Relaxed structures: P63/mmc Ru(10-10) on Pm-3m SrZrO3(100)

3 cells of Ru(10-10) on 2 of SrZrO3(100), with [0001] along [010]; the film is strained by +2.2% and −3.0% in the plane and +0.4% along its normal. The learned potential PET-MAD placed the film on the substrate, for up to three pairs of terminations. DFT then relaxed up to 6 Å on each side of the interface, with the rest of the substrate held and the rest of the film rigid, and the same atoms of each slab alone.

The interface (O30Ru30Sr10Zr10), relaxed in r2SCAN+rVV10:
80
Lattice="4.1398 0 0 0 8.2797 0 0 0 44.8" pbc="T T F"
O 0.002 2.064 7.139
Zr 2.068 2.065 7.125
O 2.075 4.136 7.138
O 0.002 6.204 7.139
Zr 2.068 6.205 7.125
O 2.075 8.276 7.138
Sr 4.132 4.134 8.959
Sr 4.132 8.274 8.959
O 2.075 2.068 9.079
O 2.075 6.208 9.079
O 0.004 2.07 11.165
Zr 2.071 2.069 11.17
O 2.084 4.139 11.167
O 0.004 6.21 11.165
Zr 2.071 6.209 11.17
O 2.084 8.279 11.167
Sr 0 0 13.216
O 2.07 2.07 13.216
Sr 0 4.14 13.216
O 2.07 6.21 13.216
O 2.07 0 15.286
O 0 2.07 15.286
Zr 2.07 2.07 15.286
O 2.07 4.14 15.286
O 0 6.21 15.286
Zr 2.07 6.21 15.286
Sr 0 0 17.356
O 2.07 2.07 17.356
Sr 0 4.14 17.356
O 2.07 6.21 17.356
O 2.07 0 19.426
O 0 2.07 19.426
Zr 2.07 2.07 19.426
O 2.07 4.14 19.426
O 0 6.21 19.426
Zr 2.07 6.21 19.426
Sr 0.001 4.144 21.372
Sr 0.001 0.015 21.491
O 2.07 2.297 21.49
O 2.07 5.969 21.489
O 2.071 8.278 23.126
O 0.001 2.074 23.532
O 0.001 6.195 23.533
Zr 2.071 2.056 23.56
Zr 2.071 6.224 23.553
O 2.071 4.138 23.881
Sr 0.001 4.15 25.385
Sr 0.001 8.277 25.351
O 2.071 1.623 25.578
O 2.071 6.644 25.577
Ru 2.071 1.445 27.641
Ru 2.071 6.821 27.64
Ru 2.071 4.133 27.87
Ru 0.002 2.725 28.509
Ru 0.002 5.542 28.51
Ru 0.002 8.273 28.492
Ru 2.072 2.728 30.046
Ru 2.072 5.538 30.046
Ru 2.072 8.273 29.995
Ru 0.002 1.353 30.791
Ru 0.002 4.133 30.794
Ru 0.002 6.913 30.791
Ru 2.072 1.374 32.375
Ru 2.072 4.133 32.388
Ru 2.072 6.892 32.375
Ru 0.002 2.753 33.135
Ru 0.002 5.513 33.135
Ru 0.002 8.273 33.135
Ru 2.071 2.752 34.72
Ru 2.071 5.512 34.72
Ru 2.071 8.272 34.72
Ru 0.002 1.372 35.488
Ru 0.002 4.132 35.488
Ru 0.002 6.892 35.488
Ru 2.072 1.37 37.026
Ru 2.072 4.13 37.026
Ru 2.072 6.89 37.026
Ru 4.138 2.751 37.7
Ru 4.138 5.511 37.7
Ru 4.138 8.271 37.7

The strained slab of P63/mmc Ru(10-10) alone (Ru30), relaxed in r2SCAN+rVV10:
30
Lattice="4.1398 0 0 0 8.2797 0 0 0 23.04" pbc="T T F"
Ru 2.077 1.378 6.529
Ru 2.077 4.138 6.529
Ru 2.077 6.898 6.529
Ru 0.007 2.759 7.26
Ru 0.007 5.518 7.26
Ru 0.007 8.278 7.26
Ru 2.077 2.758 8.786
Ru 2.077 5.518 8.786
Ru 2.077 8.278 8.786
Ru 0.007 1.378 9.562
Ru 0.007 4.138 9.562
Ru 0.007 6.898 9.562
Ru 2.077 1.378 11.134
Ru 2.077 4.138 11.134
Ru 2.077 6.898 11.134
Ru 0.007 2.759 11.898
Ru 0.007 5.519 11.898
Ru 0.007 8.279 11.898
Ru 2.076 2.757 13.483
Ru 2.076 5.517 13.483
Ru 2.076 8.277 13.483
Ru 0.007 1.377 14.251
Ru 0.007 4.137 14.251
Ru 0.007 6.897 14.251
Ru 2.077 1.376 15.789
Ru 2.077 4.136 15.789
Ru 2.077 6.895 15.789
Ru 0.003 2.756 16.463
Ru 0.003 5.516 16.463
Ru 0.003 8.276 16.463

The interface (O30Ru30Sr10Zr10), relaxed in r2SCAN+rVV10:
80
Lattice="4.1398 0 0 0 8.2797 0 0 0 44.8" pbc="T T F"
O 2.052 2.053 7.157
O 2.052 6.193 7.157
Sr 0.012 0.011 7.468
Sr 0.012 4.151 7.468
Zr 2.069 2.069 9.183
O 4.137 2.063 9.24
O 2.067 4.137 9.239
Zr 2.069 6.209 9.183
O 4.137 6.203 9.24
O 2.067 8.277 9.239
O 2.069 2.069 11.315
O 2.069 6.209 11.315
Sr 0 4.137 11.375
Sr 0 8.277 11.375
O 2.07 0 13.37
O 0 2.07 13.37
Zr 2.07 2.07 13.37
O 2.07 4.14 13.37
O 0 6.21 13.37
Zr 2.07 6.21 13.37
Sr 0 0 15.44
O 2.07 2.07 15.44
Sr 0 4.14 15.44
O 2.07 6.21 15.44
O 2.07 0 17.51
O 0 2.07 17.51
Zr 2.07 2.07 17.51
O 2.07 4.14 17.51
O 0 6.21 17.51
Zr 2.07 6.21 17.51
Sr 0 0 19.58
O 2.07 2.07 19.58
Sr 0 4.14 19.58
O 2.07 6.21 19.58
O 2.015 4.14 21.362
Zr 2.062 2.099 21.644
Zr 2.062 6.181 21.644
O 4.13 2.035 21.687
O 4.13 6.245 21.688
O 2.048 0 21.757
Sr 4.062 -0.001 23.609
Sr 0.064 4.14 23.642
O 2.093 2.525 23.701
O 2.093 5.754 23.7
O 1.977 0 24.983
O 4.062 1.742 25.6
O 4.062 6.536 25.6
Zr 2.011 1.953 25.666
Zr 2.012 6.326 25.666
O 1.333 4.139 25.91
Ru 0.095 1.393 27.715
Ru 0.216 4.138 27.655
Ru 0.095 6.883 27.715
Ru 2.178 8.278 28.445
Ru 2.237 2.771 28.517
Ru 2.237 5.506 28.517
Ru 0.147 2.764 29.987
Ru 0.147 5.512 29.987
Ru 0.14 8.278 29.983
Ru 2.211 1.38 30.752
Ru 2.22 4.138 30.785
Ru 2.211 6.896 30.752
Ru 0.145 1.382 32.347
Ru 0.145 6.894 32.347
Ru 0.149 4.138 32.366
Ru 2.213 2.758 33.106
Ru 2.213 5.518 33.106
Ru 2.213 8.278 33.106
Ru 0.143 2.757 34.691
Ru 0.143 5.516 34.691
Ru 0.143 8.276 34.691
Ru 2.214 1.377 35.459
Ru 2.214 4.137 35.459
Ru 2.214 6.897 35.459
Ru 0.143 1.375 36.996
Ru 0.143 4.135 36.996
Ru 0.143 6.895 36.996
Ru 2.21 2.756 37.671
Ru 2.21 5.516 37.671
Ru 2.21 8.275 37.671
